Relaxed point defects in SrZrGe2O7 (P21/c)

Each is one defect in a periodic cell, named by the atoms that it adds and removes. Nearby atoms may have rearranged, and its site needn't be the most stable one. Unless it was free, the lattice is the bulk crystal's, which may come from another functional.

Ge in place of one Sr atom (Ge17O56Sr7Zr8, charge +2), loosely relaxed in r2SCAN:
88
Lattice="-4.1658 0 -9.7677 7.9928 -8.0478 0.0405 -7.9928 -8.0478 -0.0405" pbc="T T T"
Ge -4.997 -2.1 -9.508
Ge -1.831 -2.409 -9.419
Ge -1.827 -10.437 -9.347
Ge -4.918 -10.161 -9.206
O -3.51 -3.015 -9.134
O -9.666 -8.787 -8.865
O -3.432 -11.183 -8.844
O -6.411 -2.848 -8.759
O -6.407 -10.886 -8.66
O -1.526 -8.839 -8.695
O 3.224 -8.636 -8.586
O -3.066 -6.175 -8.459
O -7.06 -5.678 -8.494
O -2.97 -14.122 -8.354
O 0.991 -5.645 -8.403
O -4.633 -8.677 -8.286
O -1.171 -11.672 -8.193
O -1.114 -3.478 -8.218
Sr -7.238 -8.264 -7.887
Sr 0.897 -8.155 -7.732
Ge -2.55 -12.609 -7.391
Zr -3.154 -0.125 -7.397
Zr 0.803 -12.011 -7.269
Zr -2.919 -7.921 -7.293
Zr 0.553 -3.935 -7.242
Sr -3.176 -4.264 -6.836
O -4 -12.51 -6.355
O -9.512 -7.614 -6.366
O -1.014 -7.241 -6.412
O -1.084 -12.954 -6.176
O -7.013 -10.274 -6.212
O 0.808 -10.246 -6.176
O 3.409 -7.284 -6.244
O -5.646 -4.578 -6.163
O -3.357 -1.779 -6.217
O -2.933 -9.55 -6.077
O -3.983 -6.774 -5.977
O 1.299 -5.541 -5.805
O -6.994 -6.914 -5.721
O -0.994 -4.457 -5.663
Ge 3.068 -5.78 -5.457
Ge -0.71 -14.53 -5.293
Ge -5.444 -6.121 -5.273
Ge -0.425 -6.087 -5.236
Ge -6.746 -9.959 -4.509
Ge 4.236 -9.696 -4.461
Ge -3.557 -9.554 -4.457
Ge 1.101 -10.117 -4.447
O -5.276 -8.969 -4.288
O 2.552 -9.113 -4.143
O -8.094 -9.045 -3.869
O -3.616 -3.313 -3.922
O -3.492 -11.167 -3.761
O -0.323 -9.384 -3.753
O 3.256 -5.793 -3.733
O -1.025 -14.322 -3.594
O 1.287 -11.629 -3.555
O -5.212 -5.95 -3.558
O 1.385 -3.423 -3.566
O -0.633 -6.387 -3.533
O 5.085 -8.601 -3.393
O -2.871 -8.464 -3.258
Sr -1.188 -3.842 -3.003
Sr -1.22 -11.798 -2.845
Zr -4.899 -12.102 -2.551
Zr -4.974 -4.154 -2.52
Zr 6.836 -8.093 -2.377
Zr -1.055 -8.161 -2.321
Sr 3.091 -7.741 -2.009
Sr -4.89 -7.846 -1.92
O -3.183 -4.755 -1.654
O -3.175 -12.61 -1.517
O -5.162 -10.37 -1.354
O -1.128 -1.896 -1.44
O 2.781 -10.448 -1.256
O -7.462 -7.482 -1.292
O 0.636 -7.544 -1.261
O -0.879 -9.93 -1.17
O 2.155 -5.265 -1.177
O 2.19 -13.276 -0.959
O 5.437 -7.305 -0.914
O -2.475 -7.434 -0.813
O -0.729 -5.077 -0.697
O -0.726 -13.074 -0.589
Ge 0.747 -14.027 -0.373
Ge -2.425 -13.678 -0.374
Ge 0.778 -6.007 -0.396
Ge -2.396 -5.709 -0.412

Ge in place of one Sr atom (Ge17O56Sr7Zr8, charge +1, atomic moments summing to 0.8 μB), loosely relaxed in r2SCAN:
88
Lattice="-4.1658 0 -9.7677 7.9928 -8.0478 0.0405 -7.9928 -8.0478 -0.0405" pbc="T T T"
Ge -1.787 -2.398 -9.357
Ge -4.971 -2.055 -9.392
Ge -1.747 -10.492 -9.301
Ge -4.976 -10.125 -9.31
O -3.471 -2.978 -9.041
O -3.479 -11.142 -8.922
O -9.607 -8.758 -8.856
O -6.427 -10.88 -8.722
O -1.549 -8.853 -8.7
O -6.427 -2.789 -8.733
O 3.261 -8.586 -8.461
O -3.108 -6.192 -8.454
O -7.026 -5.66 -8.472
O 0.988 -5.643 -8.485
O -3.212 -14.042 -8.387
O -4.689 -8.649 -8.385
O -1.019 -3.466 -8.189
O -1.215 -11.708 -8.109
Sr -7.245 -8.243 -7.846
Sr 0.832 -8.139 -7.762
Ge -3.078 -12.374 -7.445
Zr -11.043 -8.032 -7.405
Zr -2.979 -7.952 -7.326
Zr 0.77 -12.006 -7.189
Zr 0.68 -3.994 -7.233
Sr -3.106 -4.225 -6.827
O -4.838 -12.458 -6.575
O -9.324 -7.367 -6.491
O -1.156 -7.329 -6.416
O -7.005 -10.272 -6.243
O 0.932 -10.174 -6.196
O -3.112 -9.649 -6.164
O -5.554 -4.598 -6.2
O -3.19 -1.692 -6.2
O 3.785 -7.152 -6
O -3.906 -6.809 -5.933
O 1.172 -6.04 -5.888
O -0.516 -12.737 -5.7
O -0.902 -4.495 -5.696
O -6.84 -7.055 -5.61
Ge 2.887 -5.807 -5.396
Ge -8.503 -6.396 -5.288
Ge -5.363 -6.107 -5.27
Ge -0.544 -6.18 -5.249
Ge 1.16 -10.069 -4.463
Ge -6.784 -10.011 -4.528
Ge 4.292 -9.662 -4.474
Ge -3.623 -9.64 -4.499
O 2.612 -9.068 -4.164
O -5.317 -9.045 -4.214
O -3.591 -3.3 -3.961
O -3.538 -11.279 -3.865
O -8.2 -9.229 -3.872
O -0.261 -9.292 -3.814
O 3.059 -5.804 -3.673
O -0.958 -14.438 -3.552
O -5.122 -5.924 -3.551
O 1.374 -3.503 -3.625
O 1.351 -11.546 -3.517
O -0.807 -6.368 -3.537
O -2.886 -8.581 -3.302
O 5.086 -8.638 -3.304
Sr -1.198 -11.865 -3.036
Sr -1.171 -3.796 -2.98
Zr -4.93 -12.109 -2.528
Zr -4.938 -4.131 -2.515
Zr -1.096 -8.157 -2.367
Zr 6.859 -8.144 -2.355
Sr 3.09 -7.776 -1.983
Sr -4.883 -7.857 -1.923
O -3.161 -12.645 -1.617
O -3.157 -4.669 -1.611
O -5.19 -10.395 -1.324
O -0.929 -9.95 -1.272
O -7.424 -7.511 -1.298
O 0.606 -7.536 -1.3
O -1.031 -1.893 -1.345
O 2.817 -10.448 -1.222
O 2.182 -5.28 -1.115
O 2.199 -13.286 -0.98
O -2.499 -7.379 -0.872
O 5.452 -7.333 -0.908
O -0.725 -13.066 -0.727
O -0.712 -5.061 -0.696
Ge 0.735 -14.025 -0.42
Ge -2.405 -13.68 -0.449
Ge 0.768 -6.02 -0.398
Ge -2.387 -5.668 -0.394

Ge in place of one Zr atom (Ge17O56Sr8Zr7, charge -2), loosely relaxed in r2SCAN:
88
Lattice="-4.1658 0 -9.7677 7.9928 -8.0478 0.0405 -7.9928 -8.0478 -0.0405" pbc="T T T"
Ge -9.645 -10.276 -9.474
Ge -4.9 -10.108 -9.386
Ge -1.754 -10.429 -9.344
O -9.048 -8.649 -9.336
Ge -4.926 -1.915 -9.345
O -3.352 -2.725 -9.072
O -3.417 -11.039 -9.038
O -1.662 -8.729 -8.83
O -6.276 -10.947 -8.74
O -6.112 -3.048 -8.685
O -4.751 -8.607 -8.458
O 2.868 -8.434 -8.518
O 0.86 -5.675 -8.473
O -3.24 -14.105 -8.363
O -3.189 -6.176 -8.442
O -6.977 -5.731 -8.444
O -0.938 -11.427 -8.165
O -0.974 -3.323 -8.22
Sr -7.258 -8.217 -7.816
Sr 0.635 -8.204 -7.808
Ge -3.033 -15.923 -7.372
Zr -3.075 -7.957 -7.362
Zr 0.754 -3.929 -7.269
Zr 0.829 -11.998 -7.235
Sr -3.028 -4.109 -6.92
Sr -2.985 -12.31 -6.78
O -9.256 -7.405 -6.531
O -1.326 -7.424 -6.411
O -5.53 -12.66 -6.266
O -7.058 -10.198 -6.235
O 0.935 -10.196 -6.203
O -3.212 -9.732 -6.201
O -5.484 -4.564 -6.16
O -3.2 -1.814 -6.121
O -3.999 -6.915 -5.934
O 4.183 -6.846 -5.85
O -0.671 -4.71 -5.822
O -0.614 -12.731 -5.728
O 1.151 -7.018 -5.609
O -6.842 -6.991 -5.539
Ge -8.551 -6.412 -5.295
Ge -0.508 -6.388 -5.264
Ge 2.688 -6.127 -5.322
Ge -5.355 -6.064 -5.238
Ge -6.839 -10.055 -4.509
Ge 1.189 -10.048 -4.48
Ge -3.678 -9.723 -4.509
Ge 4.338 -9.723 -4.437
O -5.346 -9.121 -4.194
O 2.651 -9.098 -4.13
O -3.551 -11.433 -4.036
O -0.24 -9.258 -3.853
O -8.234 -9.254 -3.838
O -3.551 -3.349 -3.837
O -0.951 -6.377 -3.569
O 2.847 -5.947 -3.583
O 1.299 -3.539 -3.594
O -0.984 -14.428 -3.546
O 1.343 -11.534 -3.521
O -5.044 -5.915 -3.53
O -2.895 -8.721 -3.309
O 5.083 -8.683 -3.238
Sr -1.157 -11.904 -2.976
Sr -1.201 -3.793 -2.92
Zr 3.025 -4.164 -2.514
Zr -4.957 -4.13 -2.458
Zr -1.122 -8.15 -2.401
Zr 6.841 -8.139 -2.314
Sr -4.885 -7.874 -1.916
Sr 3.083 -7.858 -1.942
O -3.167 -12.631 -1.62
O -3.173 -4.608 -1.502
O -5.247 -10.518 -1.449
O 2.857 -10.396 -1.267
O -0.976 -9.946 -1.339
O 0.585 -7.55 -1.328
O -7.43 -7.534 -1.319
O -1.08 -1.886 -1.312
O 2.116 -13.292 -1.015
O -2.452 -7.306 -0.98
O 5.366 -7.307 -0.958
O 2.24 -5.352 -1.046
O -0.754 -13.144 -0.728
O -0.673 -5.06 -0.727
Ge -2.446 -13.687 -0.42
Ge 0.776 -6.05 -0.406
Ge -2.352 -5.643 -0.365
Ge 0.719 -14.098 -0.31

Ge in place of one Zr atom (Ge17O56Sr8Zr7, charge -1, atomic moments summing to 0.8 μB), loosely relaxed in r2SCAN:
88
Lattice="-4.1658 0 -9.7677 7.9928 -8.0478 0.0405 -7.9928 -8.0478 -0.0405" pbc="T T T"
Ge -9.652 -10.327 -9.454
Ge -1.749 -10.425 -9.374
Ge -4.903 -10.106 -9.389
Ge -4.86 -1.921 -9.302
O -9.294 -8.637 -9.203
O -3.414 -11.036 -9.054
O -3.349 -2.834 -9.07
O -1.642 -8.726 -8.855
O -6.284 -10.941 -8.74
O -6.17 -2.898 -8.652
O -4.754 -8.606 -8.461
O -7.011 -5.685 -8.481
O -3.19 -6.149 -8.428
O 0.891 -5.694 -8.444
O -3.152 -14.237 -8.35
O 3.155 -8.461 -8.333
O -0.952 -11.427 -8.186
O -0.967 -3.343 -8.19
Sr -7.287 -8.222 -7.866
Sr 0.7 -8.231 -7.816
Zr -3.07 -7.955 -7.378
Ge -3.098 -15.937 -7.32
Zr 0.77 -3.934 -7.256
Zr 0.804 -11.984 -7.242
Sr -3.023 -4.11 -6.857
Sr -2.987 -12.275 -6.806
O -9.331 -7.482 -6.547
O -1.305 -7.421 -6.442
O -5.495 -12.669 -6.268
O -7.052 -10.198 -6.233
O 0.904 -10.191 -6.187
O -3.2 -9.726 -6.201
O -5.51 -4.59 -6.192
O -3.232 -1.618 -6.218
O -4.022 -6.942 -5.942
O 4.132 -6.922 -5.873
O -0.654 -12.774 -5.788
O -0.657 -4.706 -5.802
O -6.891 -7.017 -5.596
O 1.148 -7.018 -5.602
Ge -8.596 -6.445 -5.338
Ge -0.518 -6.394 -5.265
Ge -5.395 -6.096 -5.271
Ge 2.674 -6.129 -5.312
Ge -6.821 -10.056 -4.509
Ge 1.176 -10.026 -4.472
Ge -3.665 -9.7 -4.509
Ge 4.326 -9.652 -4.485
O -5.342 -9.109 -4.189
O 2.641 -9.066 -4.144
O -3.529 -11.407 -4.014
O -3.561 -3.312 -3.98
O -8.241 -9.3 -3.823
O -0.246 -9.24 -3.834
O -1 -14.448 -3.581
O -0.96 -6.371 -3.569
O -5.097 -5.923 -3.558
O 2.91 -5.949 -3.589
O 1.336 -3.532 -3.576
O 1.337 -11.525 -3.538
O -2.901 -8.684 -3.309
O 5.087 -8.676 -3.245
Sr -1.15 -11.913 -2.956
Sr -1.182 -3.767 -2.929
Zr 3.056 -4.165 -2.51
Zr -4.958 -4.13 -2.508
Zr -1.128 -8.137 -2.389
Zr 6.856 -8.138 -2.324
Sr -4.892 -7.89 -1.901
Sr 3.087 -7.851 -1.91
O -3.146 -12.705 -1.619
O -3.167 -4.605 -1.577
O -5.143 -10.501 -1.413
O 2.862 -10.403 -1.299
O -0.995 -9.943 -1.339
O -7.418 -7.521 -1.342
O 0.57 -7.526 -1.31
O -1.043 -1.84 -1.254
O 2.212 -5.317 -1.056
O 2.124 -13.261 -1.015
O -2.502 -7.32 -0.953
O 5.428 -7.365 -0.875
O -0.725 -13.157 -0.665
O -0.701 -5.049 -0.726
Ge -2.417 -13.718 -0.391
Ge 0.76 -6.021 -0.39
Ge -2.383 -5.636 -0.401
Ge 0.758 -14.113 -0.306
